Relaxed point defects in Hf2GaN (P63/mmc)

Each is one defect in a periodic cell, named by the atoms that it adds and removes. Nearby atoms may have rearranged, and its site needn't be the most stable one. Unless it was free, the lattice is the bulk crystal's, which may come from another functional.

W in place of one Hf atom (Ga18Hf35N18W), relaxed in r2SCAN:
72
Lattice="-9.6138 0 0 4.8069 -8.3258 0 0 0 13.8295" pbc="T T T"
N -3.194 -5.545 0.004
N 3.194 -5.545 0.004
N 0 -0.012 0.004
Hf -3.202 -7.402 1.269
Hf 0 -7.398 1.261
Hf 3.202 -7.402 1.269
Hf -4.807 -4.622 1.269
Hf -1.603 -4.626 1.261
Hf 1.603 -4.626 1.261
Hf -6.411 -1.851 1.261
Hf -3.203 -1.851 1.261
Hf 0 -1.849 1.261
Ga -4.807 -6.476 3.457
Ga -1.61 -6.473 3.463
Ga 1.61 -6.473 3.463
Ga -6.408 -3.708 3.463
Ga -3.206 -3.708 3.463
Ga 0 -3.7 3.455
Ga -8.018 -0.92 3.463
Ga -4.807 -0.925 3.461
Ga -1.596 -0.92 3.463
Hf -3.216 -7.394 5.664
Hf 0 -7.399 5.658
Hf 3.216 -7.394 5.664
Hf -4.807 -4.639 5.664
Hf -1.6 -4.624 5.657
Hf 1.6 -4.624 5.657
Hf -6.411 -1.851 5.658
Hf -3.203 -1.851 5.658
Hf 0 -1.853 5.657
N -1.616 -8.318 6.924
N 1.616 -8.318 6.924
N 0 -5.563 6.933
N -3.194 -5.544 6.9
N 3.194 -5.544 6.9
N -8 -2.769 6.933
N -4.807 -2.791 6.924
N -1.613 -2.769 6.933
N 0 -0.012 6.9
W -4.807 -6.476 8.133
Hf -1.629 -6.473 8.195
Hf 1.629 -6.473 8.195
Hf -6.398 -3.725 8.195
Hf -3.216 -3.725 8.195
Hf 0 -3.7 8.171
Hf -8.027 -0.903 8.195
Hf -4.807 -0.925 8.167
Hf -1.587 -0.903 8.195
Ga -3.323 -7.333 10.343
Ga 3.323 -7.333 10.343
Ga -4.807 -4.762 10.343
Ga 0 -7.431 10.365
Ga -1.57 -4.607 10.376
Ga 1.57 -4.607 10.376
Ga 0 -1.888 10.376
Ga -6.383 -1.835 10.365
Ga -3.23 -1.835 10.365
Hf -1.609 -6.477 12.543
Hf 1.609 -6.477 12.543
Hf -6.405 -3.706 12.543
Hf -3.209 -3.706 12.543
Hf -8.014 -0.919 12.543
Hf -1.6 -0.919 12.543
Hf -4.807 -6.476 12.621
Hf 0 -3.7 12.576
Hf -4.807 -0.925 12.569
N -1.604 -8.325 13.825
N 1.604 -8.325 13.825
N 0 -5.559 13.822
N -8.005 -2.771 13.822
N -4.807 -2.778 13.825
N -1.609 -2.771 13.822

W in place of one Ga atom (Ga17Hf36N18W), relaxed in r2SCAN:
72
Lattice="-9.6138 0 0 4.8069 -8.3258 0 0 0 13.8295" pbc="T T T"
N 0.004 -5.546 0.022
N -8.011 -2.775 0.022
N -4.803 -2.762 0.008
N -1.596 -2.775 0.022
N -6.396 -0.004 0.008
N -3.211 -0.003 0.008
Hf -3.236 -7.379 1.226
Hf 3.244 -7.378 1.226
Hf -4.803 -4.664 1.226
Hf 0.003 -7.394 1.286
Hf -1.61 -4.63 1.27
Hf 1.616 -4.63 1.27
Hf -6.41 -1.851 1.285
Hf -3.197 -1.851 1.286
Hf 0.004 -1.836 1.27
W -4.802 -6.473 3.459
Ga -1.739 -6.481 3.459
Ga 1.747 -6.482 3.459
Ga -6.328 -3.816 3.459
Ga -3.278 -3.816 3.459
Ga 0.002 -3.699 3.459
Ga -4.804 -0.923 3.459
Ga -8.071 -0.798 3.459
Ga -1.536 -0.797 3.459
Hf 0.003 -7.394 5.632
Hf -1.61 -4.63 5.647
Hf 1.616 -4.63 5.647
Hf -6.41 -1.851 5.632
Hf -3.197 -1.851 5.632
Hf 0.003 -1.836 5.647
Hf -3.236 -7.378 5.692
Hf 3.243 -7.378 5.691
Hf -4.803 -4.664 5.692
N 0.003 -5.546 6.896
N -4.804 -2.762 6.909
N -1.596 -2.775 6.896
N 1.603 -2.775 6.895
N -6.396 -0.004 6.91
N -3.211 -0.004 6.909
N -3.192 -5.544 6.951
N 3.199 -5.543 6.951
N 0.003 -0.008 6.951
Hf -4.804 -6.474 8.226
Hf -1.586 -6.474 8.184
Hf 1.593 -6.473 8.184
Hf -6.412 -3.688 8.184
Hf -3.195 -3.688 8.184
Hf 0.004 -3.698 8.168
Hf -8.002 -0.934 8.184
Hf -4.803 -0.923 8.166
Hf -1.605 -0.934 8.184
Ga -3.174 -7.415 10.373
Ga 0.004 -7.411 10.373
Ga 3.18 -7.415 10.373
Ga -4.804 -4.592 10.373
Ga -1.585 -4.615 10.373
Ga 1.592 -4.616 10.373
Ga 0.003 -1.864 10.373
Ga -6.395 -1.842 10.373
Ga -3.212 -1.842 10.373
Hf -4.803 -6.474 12.521
Hf -1.586 -6.473 12.563
Hf 1.593 -6.473 12.563
Hf -6.412 -3.688 12.563
Hf -3.194 -3.687 12.563
Hf 0.004 -3.698 12.578
Hf -8.002 -0.934 12.563
Hf -4.803 -0.923 12.581
Hf -1.605 -0.934 12.563
N -3.192 -5.543 13.796
N 3.199 -5.543 13.796
N 0.004 -0.008 13.796

W in place of one N atom (Ga18Hf36N17W), relaxed in r2SCAN:
72
Lattice="-9.6138 0 0 4.8069 -8.3258 0 0 0 13.8295" pbc="T T T"
W -3.018 -7.294 0.893
Hf -3.214 -1.855 1.146
Hf -0.024 -7.382 1.154
Hf 3.207 -7.435 1.206
Hf -4.767 -4.673 1.188
Hf -1.599 -4.655 1.155
Hf -6.431 -1.791 1.188
Hf -0.028 -1.83 1.206
Hf 1.648 -4.599 1.302
Hf -4.189 -7.968 3.228
Ga -1.813 -6.599 3.37
Ga 1.246 -6.481 3.403
Ga -5.921 -5.82 3.428
Ga -0.182 -4.005 3.403
Ga -2.993 -3.666 3.412
Ga -5.789 -3.342 3.404
Ga -8 -2.216 3.428
Ga -1.811 -1.046 3.411
Ga -4.671 -0.76 3.412
Hf 1.658 -4.593 5.504
Hf 3.223 -7.421 5.609
Hf -0.008 -1.825 5.61
Hf -0.006 -7.396 5.673
Hf -4.771 -4.628 5.652
Hf -1.6 -4.633 5.672
Hf -3.225 -1.862 5.671
Hf -6.393 -1.819 5.652
Hf -3.162 -7.377 5.786
N 1.599 -8.323 6.915
N -6.397 -5.544 6.895
N 0.033 -5.532 6.895
N -7.999 -2.769 6.895
N -4.806 -2.775 6.949
N -1.601 -2.78 6.914
N -3.192 -5.521 6.957
N -6.377 -0.004 6.957
N -0.009 -0.006 6.961
Hf 1.621 -6.456 8.119
Hf 0.027 -3.695 8.119
Hf -4.806 -6.472 8.171
Hf -1.58 -6.463 8.21
Hf -6.413 -3.703 8.153
Hf -3.196 -3.7 8.199
Hf -8.008 -0.927 8.172
Hf -4.802 -0.918 8.2
Hf -1.603 -0.926 8.154
Ga -3.259 -7.432 10.33
Ga 0.087 -7.361 10.331
Ga 3.21 -7.399 10.32
Ga -4.853 -4.673 10.343
Ga -1.525 -4.569 10.331
Ga 1.593 -4.631 10.335
Ga -6.474 -1.867 10.343
Ga -3.148 -1.818 10.325
Ga 0.004 -1.847 10.32
Hf -1.596 -6.472 12.447
Hf -4.806 -6.498 12.518
Hf 1.657 -6.478 12.546
Hf -6.411 -3.701 12.52
Hf -3.208 -3.696 12.461
Hf 0.025 -3.652 12.547
Hf -8.031 -0.913 12.517
Hf -4.805 -0.93 12.46
Hf -1.62 -0.935 12.497
N -3.184 -5.469 13.668
N 0.039 -5.528 13.723
N -1.627 -2.815 13.749
N -6.328 -0.023 13.667
N -3.252 -0.001 13.748
N -6.392 -5.516 13.776
N -7.973 -2.777 13.775
N -4.815 -2.78 13.752
